Relaxed structures from a DFT study of Ru substituting for Cu at the (101)[010] symmetric tilt grain boundary in θ-CuAl2

They can include metastable forms and reference structures, such as a clean host or a free molecule. Learned potentials proposed many of the starting structures, and made any amorphous part.

A periodic cell (Al64Cu31Ru), relaxed in r2SCAN:
96
Lattice="12.0028 0 0 0 12.0028 0 0 0 9.5995" pbc="T T T"
Al 2.025 0.948 0.009
Al 11.059 2.04 0.007
Al 0.937 9.974 0.009
Al 9.966 11.067 0.006
Cu 5.998 0.004 1.196
Ru 11.998 0.006 1.195
Cu 3.012 3.02 1.195
Cu 8.979 3.021 1.195
Cu 5.998 6.005 1.195
Cu 12 6.006 1.195
Cu 3.012 8.992 1.196
Cu 8.981 8.991 1.197
Al 9.967 0.945 2.381
Al 3.967 0.969 2.408
Al 0.934 2.037 2.386
Al 6.951 2.053 2.401
Al 5.04 3.966 2.398
Al 11.03 3.977 2.404
Al 8.036 5.047 2.396
Al 2.045 5.053 2.401
Al 3.959 6.966 2.398
Al 9.948 6.959 2.401
Al 0.961 8.039 2.403
Al 6.954 8.044 2.399
Al 5.046 9.956 2.399
Al 11.058 9.975 2.383
Al 8.027 11.039 2.405
Al 2.028 11.064 2.386
Cu 5.999 0.003 3.6
Cu 2.989 2.999 3.587
Cu 9.004 2.995 3.587
Cu 5.996 6.005 3.595
Cu 11.997 6.008 3.6
Cu 2.993 9.013 3.588
Cu 9.006 9.012 3.589
Cu 11.997 0.004 3.687
Al 2.059 0.972 4.808
Al 8.044 0.969 4.792
Al 5.052 2.061 4.795
Al 11.031 2.07 4.811
Al 0.961 3.958 4.788
Al 6.954 3.96 4.791
Al 3.954 5.042 4.795
Al 9.941 5.059 4.794
Al 2.052 6.954 4.793
Al 8.039 6.969 4.793
Al 5.042 8.051 4.793
Al 11.034 8.054 4.793
Al 0.961 9.941 4.809
Al 6.941 9.949 4.796
Al 3.953 11.042 4.788
Al 9.937 11.037 4.813
Cu 5.999 0.004 5.995
Cu 11.999 0.004 5.995
Cu 3.003 3.012 5.995
Cu 8.989 3.012 5.994
Cu 5.998 6.006 5.995
Cu 12 6.005 5.995
Cu 3.003 9 5.995
Cu 8.99 8.999 5.997
Al 3.952 0.971 7.199
Al 9.933 0.972 7.181
Al 0.961 2.07 7.179
Al 6.94 2.062 7.196
Al 5.04 3.961 7.196
Al 11.034 3.957 7.199
Al 8.04 5.045 7.197
Al 2.055 5.06 7.195
Al 3.953 6.966 7.198
Al 9.942 6.953 7.196
Al 0.961 8.052 7.2
Al 6.957 8.05 7.196
Al 11.032 9.941 7.183
Al 5.052 9.952 7.195
Al 2.06 11.04 7.178
Al 8.043 11.042 7.204
Cu 11.999 0.005 8.303
Cu 5.994 0.005 8.391
Cu 2.992 2.997 8.402
Cu 9.005 3 8.401
Cu 5.997 6.007 8.395
Cu 11.999 6.004 8.39
Cu 2.99 9.014 8.402
Cu 9.005 9.013 8.403
Al 8.025 0.973 9.582
Al 5.047 2.055 9.591
Al 0.961 3.974 9.586
Al 6.952 3.965 9.59
Al 3.96 5.046 9.591
Al 9.95 5.05 9.59
Al 2.045 6.961 9.591
Al 8.035 6.965 9.594
Al 5.04 8.046 9.594
Al 11.034 8.037 9.585
Al 6.949 9.956 9.589
Al 3.967 11.04 9.587

A periodic cell (Al112Cu55Ru), relaxed in r2SCAN with the first 28 atoms held:
168
Lattice="9.0021 -3.8423 0 6.0014 7.6847 0 0 0 26.5595" pbc="T T T"
Cu 6.043 -1.487 0
Al 4.078 0.1 0
Al 10.079 0.101 0
Al 1.006 0.968 0
Al 7.007 0.969 0
Cu 3.042 2.355 0
Cu 9.043 2.356 0
Al 7.079 3.943 0
Al 13.08 3.943 0
Al 4.006 4.811 0
Al 10.007 4.811 0
Cu 6.042 6.198 0
Al 8.067 -1.391 1.569
Al 5.066 2.451 1.569
Al 11.068 2.452 1.569
Al 8.067 6.294 1.569
Cu 8.968 -3.787 1.955
Cu 5.968 0.055 1.955
Cu 11.969 0.055 1.955
Cu 8.968 3.897 1.955
Cu 8.968 -3.787 24.604
Cu 5.968 0.055 24.604
Cu 11.969 0.055 24.604
Cu 8.968 3.897 24.604
Al 8.067 -1.391 24.991
Al 5.066 2.451 24.991
Al 11.068 2.452 24.991
Al 8.067 6.294 24.991
Al 2.099 1.59 2.367
Al 8.1 1.589 2.365
Al 5.098 5.432 2.368
Al 11.1 5.432 2.365
Al 3.967 0.08 3.504
Al 9.967 0.083 3.503
Al 6.967 3.924 3.503
Al 12.967 3.926 3.507
Cu 9 -2.254 3.816
Cu 6 1.587 3.812
Cu 11.999 1.593 3.81
Cu 9.002 5.433 3.809
Al 6.958 -0.757 4.175
Al 3.956 3.089 4.171
Al 9.958 3.087 4.176
Al 6.957 6.926 4.176
Al 2.05 1.593 5.361
Al 8.046 1.588 5.366
Al 5.044 5.431 5.358
Al 11.049 5.436 5.367
Cu 3.002 -0.756 5.695
Cu 9.004 -0.757 5.697
Cu 6 3.083 5.692
Cu 12.003 3.09 5.699
Al 5.054 0.74 6.044
Al 11.052 0.745 6.036
Al 8.048 4.584 6.029
Al 8.047 -3.097 6.051
Al 6.961 -0.75 7.241
Al 3.954 3.084 7.234
Al 9.958 3.097 7.229
Al 6.963 6.923 7.216
Cu 9.015 0.747 7.571
Cu 3.009 0.751 7.57
Cu 6.006 4.576 7.568
Cu 12.001 4.594 7.583
Al 3.967 -1.592 7.912
Al 9.965 -1.598 7.915
Al 6.964 2.233 7.903
Al 12.962 2.235 7.892
Al 8.05 -3.116 9.085
Al 11.056 0.737 9.102
Al 5.047 0.752 9.103
Al 8.064 4.579 9.086
Cu 9.017 2.248 9.446
Cu 6.019 6.06 9.433
Cu 6.024 -1.606 9.484
Cu 2.981 2.234 9.476
Al 2.05 -0.11 9.739
Al 8.045 -0.079 9.758
Al 5.043 3.729 9.761
Al 11.065 3.737 9.785
Al 3.916 -1.612 10.918
Al 6.926 2.246 10.924
Al 12.941 2.21 10.905
Al 9.867 -1.616 10.961
Cu 6.027 -0.051 11.316
Cu 3.061 3.775 11.321
Cu 9.046 3.776 11.313
Cu 6.065 7.533 11.266
Al 6.993 -2.416 11.735
Al 3.985 1.42 11.699
Al 9.996 1.413 11.678
Al 6.921 5.16 11.712
Ru 8.993 -2.387 13.286
Al 11.013 -0.978 13.282
Al 4.902 -0.87 13.282
Al 1.954 -0.119 13.297
Al 7.987 -0.126 13.308
Cu 6.023 1.472 13.286
Cu 11.981 1.481 13.283
Al 8.12 2.765 13.283
Al 13.986 2.927 13.28
Al 4.926 3.724 13.288
Al 10.936 3.748 13.295
Cu 8.95 5.298 13.282
Al 6.989 -2.426 14.84
Al 3.983 1.416 14.87
Al 9.995 1.414 14.889
Al 6.924 5.16 14.858
Cu 3.056 3.777 15.246
Cu 6.024 -0.052 15.255
Cu 9.044 3.776 15.255
Cu 6.059 7.53 15.302
Al 3.917 -1.611 15.644
Al 9.862 -1.616 15.601
Al 6.926 2.252 15.641
Al 12.941 2.211 15.656
Al 2.051 -0.113 16.818
Al 8.043 -0.079 16.805
Al 5.04 3.729 16.8
Al 11.065 3.739 16.777
Cu 6.023 -1.606 17.085
Cu 2.978 2.233 17.088
Cu 9.017 2.248 17.119
Cu 6.018 6.058 17.133
Al 8.043 -3.121 17.48
Al 11.053 0.736 17.461
Al 5.041 0.751 17.465
Al 8.058 4.577 17.479
Al 9.962 -1.599 18.648
Al 3.966 -1.592 18.656
Al 6.966 2.234 18.663
Al 12.963 2.235 18.672
Cu 3.003 0.748 18.99
Cu 9.014 0.747 18.992
Cu 6.002 4.574 18.994
Cu 11.998 4.592 18.982
Al 6.958 -0.75 19.327
Al 3.954 3.08 19.327
Al 9.957 3.098 19.335
Al 6.962 6.921 19.347
Al 8.042 -3.094 20.512
Al 5.047 0.741 20.516
Al 11.05 0.743 20.527
Al 8.043 4.586 20.534
Cu 3 -0.755 20.869
Cu 9.003 -0.756 20.865
Cu 5.999 3.083 20.871
Cu 12.003 3.089 20.865
Al 2.047 1.594 21.196
Al 8.044 1.586 21.197
Al 5.041 5.428 21.201
Al 11.047 5.436 21.195
Al 6.961 -0.758 22.389
Al 3.958 3.087 22.39
Al 9.959 3.087 22.385
Al 6.96 6.928 22.386
Cu 9.001 -2.254 22.745
Cu 5.998 1.585 22.748
Cu 11.998 1.592 22.75
Cu 9.001 5.433 22.752
Al 3.965 0.081 23.061
Al 9.965 0.08 23.063
Al 6.966 3.921 23.062
Al 12.965 3.926 23.06
Al 2.097 1.588 24.195
Al 8.1 1.585 24.195
Al 5.099 5.43 24.194
Al 11.101 5.43 24.196

A periodic cell (Al112Cu55Ru), relaxed in r2SCAN with the first 28 atoms held:
168
Lattice="9.0021 -3.8423 0 6.0014 7.6847 0 0 0 26.5595" pbc="T T T"
Cu 6.043 -1.487 0
Al 4.078 0.1 0
Al 10.079 0.101 0
Al 1.006 0.968 0
Al 7.007 0.969 0
Cu 3.042 2.355 0
Cu 9.043 2.356 0
Al 7.079 3.943 0
Al 13.08 3.943 0
Al 4.006 4.811 0
Al 10.007 4.811 0
Cu 6.042 6.198 0
Al 8.067 -1.391 1.569
Al 5.066 2.451 1.569
Al 11.068 2.452 1.569
Al 8.067 6.294 1.569
Cu 8.968 -3.787 1.955
Cu 5.968 0.055 1.955
Cu 11.969 0.055 1.955
Cu 8.968 3.897 1.955
Cu 8.968 -3.787 24.604
Cu 5.968 0.055 24.604
Cu 11.969 0.055 24.604
Cu 8.968 3.897 24.604
Al 8.067 -1.391 24.991
Al 5.066 2.451 24.991
Al 11.068 2.452 24.991
Al 8.067 6.294 24.991
Al 2.102 1.59 2.364
Al 8.099 1.59 2.367
Al 5.103 5.431 2.363
Al 11.101 5.432 2.365
Al 3.968 0.083 3.504
Al 9.97 0.077 3.491
Al 6.965 3.929 3.506
Al 12.97 3.926 3.5
Cu 9.003 -2.253 3.802
Cu 5.998 1.594 3.808
Cu 12.005 1.594 3.801
Cu 9.006 5.431 3.815
Al 6.958 -0.759 4.165
Al 3.958 3.093 4.173
Al 9.962 3.082 4.179
Al 6.963 6.931 4.174
Al 8.042 1.581 5.343
Al 2.052 1.583 5.351
Al 5.057 5.438 5.366
Al 11.057 5.434 5.364
Cu 3.008 -0.755 5.696
Cu 9.006 -0.772 5.687
Cu 5.997 3.095 5.697
Cu 12.016 3.082 5.693
Al 8.05 -3.11 6.034
Al 5.057 0.75 6.04
Al 11.065 0.729 6.01
Al 8.053 4.588 6.055
Al 6.956 -0.772 7.215
Al 3.957 3.102 7.237
Al 9.974 3.065 7.199
Al 6.969 6.934 7.238
Cu 9.02 0.72 7.532
Cu 3.02 0.755 7.564
Cu 6.021 4.594 7.588
Cu 11.99 4.582 7.582
Al 3.966 -1.59 7.9
Al 9.967 -1.632 7.894
Al 6.962 2.225 7.873
Al 12.965 2.256 7.911
Al 8.032 -3.089 9.121
Al 11.074 0.707 9.073
Al 5.062 0.753 9.126
Al 8.062 4.578 9.11
Cu 9.022 2.159 9.377
Cu 6.011 -1.589 9.455
Cu 3.015 2.234 9.464
Cu 5.999 6.109 9.459
Al 8.032 -0.133 9.726
Al 2.056 -0.084 9.764
Al 5.042 3.742 9.765
Al 11.031 3.74 9.794
Al 3.907 -1.624 10.937
Al 9.916 -1.588 10.91
Al 6.955 2.247 10.907
Al 12.94 2.232 10.922
Cu 6.05 -0.056 11.332
Cu 3.036 3.781 11.325
Ru 9.003 3.752 11.309
Cu 6.076 7.622 11.337
Al 6.97 -2.42 11.726
Al 3.938 1.378 11.723
Al 9.927 1.402 11.711
Al 7.007 5.248 11.72
Al 10.88 3.745 13.104
Cu 8.965 -2.361 13.296
Al 4.993 -0.934 13.303
Al 10.98 -0.934 13.287
Cu 5.951 1.472 13.309
Cu 11.982 1.485 13.296
Al 7.976 2.893 13.311
Al 14.025 2.861 13.286
Al 4.936 3.735 13.333
Al 1.933 -0.077 13.388
Al 7.924 -0.103 13.367
Cu 8.967 5.372 13.384
Al 6.892 -2.477 14.837
Al 3.934 1.392 14.88
Al 9.952 1.403 14.863
Al 6.934 5.235 14.898
Cu 6.037 -0.059 15.275
Cu 3.044 3.784 15.255
Cu 9.032 3.779 15.288
Cu 6.006 7.639 15.268
Al 3.907 -1.594 15.667
Al 9.917 -1.589 15.652
Al 6.916 2.247 15.665
Al 12.914 2.251 15.656
Al 2.035 -0.078 16.792
Al 8.043 -0.089 16.8
Al 11.045 3.745 16.811
Al 5.048 3.752 16.801
Cu 6.002 -1.6 17.113
Cu 9.009 2.244 17.123
Cu 3.005 2.254 17.116
Cu 6.006 6.095 17.114
Al 8.041 -3.082 17.477
Al 5.046 0.753 17.478
Al 11.047 0.754 17.47
Al 8.044 4.594 17.497
Al 3.966 -1.591 18.671
Al 9.965 -1.59 18.666
Al 6.96 2.248 18.67
Al 12.961 2.248 18.665
Cu 9.001 0.75 18.999
Cu 3.001 0.753 18.993
Cu 5.998 4.598 19
Cu 12.005 4.592 18.998
Al 6.957 -0.749 19.337
Al 3.957 3.096 19.339
Al 9.961 3.091 19.345
Al 6.96 6.938 19.334
Al 8.044 -3.095 20.526
Al 5.043 0.748 20.527
Al 11.043 0.749 20.53
Al 8.042 4.592 20.524
Cu 2.999 -0.75 20.87
Cu 8.999 -0.753 20.872
Cu 5.998 3.091 20.874
Cu 12.001 3.089 20.874
Al 2.041 1.592 21.201
Al 8.04 1.592 21.203
Al 5.041 5.436 21.202
Al 11.042 5.436 21.203
Al 6.958 -0.754 22.391
Al 3.956 3.088 22.389
Al 9.959 3.088 22.389
Al 6.959 6.93 22.389
Cu 8.999 -2.252 22.751
Cu 5.997 1.592 22.754
Cu 11.999 1.592 22.755
Cu 8.997 5.434 22.751
Al 3.964 0.083 23.064
Al 9.965 0.081 23.065
Al 6.964 3.926 23.065
Al 12.967 3.925 23.064
Al 2.099 1.586 24.195
Al 8.1 1.587 24.196
Al 5.099 5.431 24.199
Al 11.1 5.431 24.195

A slab (Al112Cu55Ru), relaxed in r2SCAN with the first 28 atoms held:
168
Lattice="9.0021 -3.8423 0 6.0014 7.6847 0 0 0 38.04" pbc="T T F"
Cu 5.957 0.001 16.125
Cu 11.958 0.001 16.125
Cu 8.958 3.843 16.125
Cu 14.96 3.843 16.125
Al 8.061 -1.443 16.526
Al 5.061 2.399 16.526
Al 11.062 2.399 16.526
Al 8.061 6.241 16.526
Cu 6.03 -1.553 18.077
Al 4.078 0.04 18.078
Al 10.079 0.041 18.078
Al 1.004 0.894 18.084
Al 7.005 0.895 18.084
Cu 3.03 2.289 18.077
Cu 9.031 2.29 18.077
Al 7.079 3.883 18.078
Al 13.08 3.883 18.078
Al 4.005 4.737 18.084
Al 10.006 4.737 18.084
Cu 6.03 6.132 18.077
Al 8.042 -1.456 19.645
Al 5.041 2.386 19.645
Al 11.043 2.386 19.645
Al 8.042 6.228 19.645
Cu 5.951 -0.002 20.035
Cu 11.953 -0.001 20.035
Cu 8.952 3.841 20.035
Cu 14.954 3.84 20.035
Al 7.313 -2.097 6.497
Al 4.314 1.746 6.496
Al 10.311 1.743 6.497
Al 7.316 5.589 6.497
Cu 5.968 -0.025 6.761
Cu 11.969 -0.025 6.761
Cu 8.969 3.817 6.761
Cu 14.97 3.817 6.762
Al 3.991 -1.567 7.143
Al 9.991 -1.567 7.145
Al 6.992 2.274 7.143
Al 12.991 2.274 7.147
Al 2.009 -0.078 8.303
Al 8.01 -0.078 8.304
Al 5.01 3.763 8.303
Al 11.01 3.765 8.304
Cu 5.996 -1.619 8.653
Cu 2.995 2.223 8.652
Cu 8.997 2.223 8.654
Cu 5.996 6.065 8.652
Al 8.014 -3.143 9.006
Al 5.014 0.699 9.005
Al 11.015 0.699 9.006
Al 8.015 4.542 9.005
Al 3.954 -1.642 10.178
Al 9.955 -1.643 10.179
Al 6.954 2.2 10.179
Al 12.956 2.199 10.179
Cu 2.978 0.692 10.528
Cu 8.979 0.691 10.528
Cu 5.979 4.534 10.528
Cu 11.98 4.534 10.529
Al 6.944 -0.802 10.854
Al 3.943 3.04 10.854
Al 9.944 3.04 10.856
Al 6.944 6.882 10.854
Al 8.027 -3.155 12.044
Al 5.026 0.687 12.044
Al 11.027 0.687 12.045
Al 8.026 4.529 12.044
Cu 2.982 -0.811 12.395
Cu 8.983 -0.812 12.396
Cu 5.982 3.031 12.396
Cu 11.984 3.03 12.396
Al 2.024 1.538 12.72
Al 8.025 1.538 12.72
Al 5.025 5.38 12.72
Al 11.026 5.38 12.72
Al 6.939 -0.814 13.909
Al 3.938 3.028 13.909
Al 9.939 3.029 13.909
Al 6.939 6.871 13.908
Cu 8.982 -2.31 14.27
Cu 5.981 1.533 14.27
Cu 11.983 1.533 14.271
Cu 8.981 5.376 14.269
Al 3.948 0.021 14.59
Al 9.949 0.02 14.591
Al 6.949 3.863 14.591
Al 12.95 3.864 14.591
Al 2.082 1.532 15.719
Al 8.084 1.532 15.719
Al 5.083 5.375 15.72
Al 11.083 5.375 15.718
Al 2.081 1.534 20.448
Al 8.077 1.537 20.449
Al 5.084 5.375 20.449
Al 11.077 5.376 20.45
Al 3.945 0.03 21.578
Al 9.947 0.025 21.567
Al 6.947 3.874 21.579
Al 12.946 3.873 21.573
Cu 8.983 -2.309 21.885
Cu 5.979 1.536 21.895
Cu 11.985 1.537 21.885
Cu 8.984 5.376 21.899
Al 6.941 -0.815 22.248
Al 3.944 3.036 22.25
Al 9.946 3.031 22.253
Al 6.946 6.875 22.251
Al 2.036 1.529 23.425
Al 8.032 1.527 23.421
Al 5.043 5.38 23.437
Al 11.04 5.373 23.439
Cu 2.993 -0.812 23.78
Cu 8.991 -0.822 23.767
Cu 5.984 3.036 23.779
Cu 11.999 3.023 23.772
Al 8.031 -3.162 24.113
Al 5.042 0.689 24.125
Al 11.045 0.673 24.1
Al 8.036 4.53 24.132
Al 6.949 -0.826 25.3
Al 3.947 3.042 25.318
Al 9.955 3.011 25.277
Al 6.952 6.881 25.313
Cu 2.997 0.698 25.636
Cu 8.994 0.671 25.616
Cu 11.973 4.52 25.649
Cu 6.003 4.533 25.656
Al 3.945 -1.656 25.988
Al 9.955 -1.677 25.977
Al 6.951 2.176 25.965
Al 12.946 2.193 25.995
Al 8.03 -3.147 27.177
Al 5.039 0.692 27.188
Al 11.045 0.663 27.164
Al 8.054 4.524 27.212
Cu 6.007 -1.655 27.504
Cu 9.008 2.121 27.461
Cu 2.997 2.179 27.518
Cu 5.991 6.05 27.5
Al 8.032 -0.195 27.835
Al 2.032 -0.149 27.856
Al 5.016 3.698 27.854
Al 11.013 3.673 27.861
Al 3.966 -1.665 29.043
Al 9.97 -1.652 29.048
Al 6.966 2.173 28.981
Al 13.001 2.179 29.049
Cu 5.987 -0.135 29.381
Cu 2.972 3.723 29.38
Ru 8.991 3.709 29.417
Cu 6.009 7.555 29.384
Al 7.008 -2.409 29.749
Al 3.969 1.411 29.739
Al 6.976 5.255 29.735
Al 9.937 1.406 29.765
Al 11.044 3.764 30.811
Al 4.981 3.766 30.919
Al 7.962 -0.087 30.952
Al 1.969 -0.039 30.953
Cu 9.012 -2.374 31.291
Cu 12.034 1.447 31.285
Cu 5.974 1.454 31.28
Cu 9.008 5.398 31.335
Al 7.676 3.13 31.425
Al 10.678 -0.611 31.542
Al 13.665 3.243 31.545
Al 4.675 -0.581 31.578

A slab (Al112Cu55Ru), relaxed in r2SCAN with the first 28 atoms held:
168
Lattice="9.0021 -3.8423 0 6.0014 7.6847 0 0 0 38.04" pbc="T T F"
Cu 5.957 0.001 16.125
Cu 11.958 0.001 16.125
Cu 8.958 3.843 16.125
Cu 14.96 3.843 16.125
Al 8.061 -1.443 16.526
Al 5.061 2.399 16.526
Al 11.062 2.399 16.526
Al 8.061 6.241 16.526
Cu 6.03 -1.553 18.077
Al 4.078 0.04 18.078
Al 10.079 0.041 18.078
Al 1.004 0.894 18.084
Al 7.005 0.895 18.084
Cu 3.03 2.289 18.077
Cu 9.031 2.29 18.077
Al 7.079 3.883 18.078
Al 13.08 3.883 18.078
Al 4.005 4.737 18.084
Al 10.006 4.737 18.084
Cu 6.03 6.132 18.077
Al 8.042 -1.456 19.645
Al 5.041 2.386 19.645
Al 11.043 2.386 19.645
Al 8.042 6.228 19.645
Cu 5.951 -0.002 20.035
Cu 11.953 -0.001 20.035
Cu 8.952 3.841 20.035
Cu 14.954 3.84 20.035
Al 7.285 5.549 6.444
Al 7.306 -2.115 6.507
Al 4.268 1.679 6.523
Al 10.264 1.666 6.5
Ru 9.007 3.812 6.721
Cu 5.982 -0.026 6.773
Cu 2.988 3.802 6.782
Cu 14.973 3.811 6.778
Al 7.065 2.281 7.032
Al 3.99 -1.579 7.092
Al 10.008 -1.563 7.138
Al 13.015 2.239 7.139
Al 2.027 -0.07 8.309
Al 8.008 -0.103 8.323
Al 5.038 3.721 8.303
Al 10.984 3.768 8.274
Cu 5.998 -1.614 8.666
Cu 3.007 2.217 8.682
Cu 9.021 2.16 8.687
Cu 6.011 6.07 8.655
Al 8.067 4.508 8.916
Al 8.001 -3.142 9.005
Al 5.021 0.687 9.016
Al 11.055 0.668 9.044
Al 9.959 -1.667 10.187
Al 3.948 -1.643 10.188
Al 6.964 2.182 10.195
Al 12.978 2.207 10.175
Cu 8.998 0.681 10.538
Cu 6.026 4.526 10.497
Cu 11.969 4.526 10.517
Cu 2.99 0.694 10.551
Al 6.956 -0.818 10.864
Al 3.965 3.047 10.858
Al 9.965 3.018 10.878
Al 6.965 6.873 10.851
Al 8.039 -3.165 12.039
Al 5.043 0.689 12.045
Al 8.04 4.526 12.045
Al 11.044 0.68 12.06
Cu 2.994 -0.816 12.403
Cu 8.994 -0.817 12.399
Cu 5.994 3.039 12.394
Cu 12.005 3.027 12.393
Al 2.027 1.531 12.731
Al 8.026 1.531 12.729
Al 5.044 5.379 12.716
Al 11.042 5.379 12.722
Al 6.945 -0.811 13.913
Al 3.946 3.037 13.906
Al 9.949 3.031 13.904
Al 6.947 6.87 13.912
Cu 8.986 -2.309 14.275
Cu 5.982 1.538 14.273
Cu 11.988 1.538 14.275
Cu 8.992 5.377 14.277
Al 3.951 0.024 14.594
Al 9.949 0.023 14.596
Al 6.951 3.87 14.591
Al 12.954 3.867 14.588
Al 2.085 1.535 15.72
Al 8.083 1.534 15.718
Al 5.086 5.376 15.719
Al 11.09 5.374 15.722
Al 5.079 5.376 20.449
Al 2.079 1.533 20.451
Al 8.08 1.533 20.451
Al 11.079 5.377 20.453
Al 3.945 0.029 21.578
Al 9.947 0.028 21.576
Al 6.947 3.871 21.577
Al 12.949 3.871 21.576
Cu 8.982 -2.309 21.894
Cu 5.981 1.534 21.894
Cu 11.983 1.534 21.893
Cu 8.981 5.377 21.894
Al 6.942 -0.812 22.248
Al 3.94 3.03 22.249
Al 9.942 3.031 22.249
Al 6.942 6.873 22.25
Al 2.033 1.533 23.435
Al 8.035 1.533 23.434
Al 5.035 5.376 23.434
Al 11.035 5.376 23.434
Cu 2.987 -0.813 23.777
Cu 8.988 -0.813 23.776
Cu 5.987 3.029 23.776
Cu 11.989 3.029 23.775
Al 8.037 -3.157 24.122
Al 5.035 0.686 24.123
Al 11.037 0.686 24.122
Al 8.037 4.528 24.122
Al 6.951 -0.807 25.312
Al 3.95 3.035 25.312
Al 9.951 3.035 25.312
Al 6.951 6.877 25.313
Cu 2.988 0.692 25.64
Cu 8.99 0.692 25.639
Cu 5.99 4.533 25.639
Cu 11.991 4.534 25.639
Al 3.953 -1.652 25.987
Al 9.954 -1.651 25.988
Al 6.953 2.19 25.987
Al 12.955 2.19 25.987
Al 8.042 -3.145 27.168
Al 5.041 0.697 27.168
Al 11.042 0.697 27.168
Al 8.042 4.539 27.168
Cu 6.003 -1.654 27.508
Cu 3.002 2.188 27.509
Cu 9.004 2.188 27.508
Cu 6.003 6.03 27.509
Al 2.034 -0.153 27.851
Al 8.036 -0.154 27.851
Al 5.036 3.688 27.85
Al 11.036 3.689 27.85
Al 3.976 -1.653 29.035
Al 9.977 -1.653 29.034
Al 6.975 2.189 29.035
Al 12.977 2.19 29.034
Cu 5.991 -0.124 29.374
Cu 2.99 3.719 29.374
Cu 8.992 3.719 29.374
Cu 5.991 7.561 29.374
Al 6.974 -2.428 29.733
Al 3.973 1.414 29.734
Al 9.974 1.413 29.733
Al 6.975 5.256 29.734
Al 1.995 -0.079 30.888
Al 7.995 -0.079 30.889
Al 4.996 3.763 30.887
Al 10.996 3.763 30.886
Cu 9.018 -2.377 31.27
Cu 6.018 1.465 31.27
Cu 12.019 1.465 31.268
Cu 9.019 5.307 31.27
Al 4.672 -0.601 31.534
Al 10.674 -0.602 31.534
Al 7.675 3.24 31.534
Al 13.675 3.241 31.533
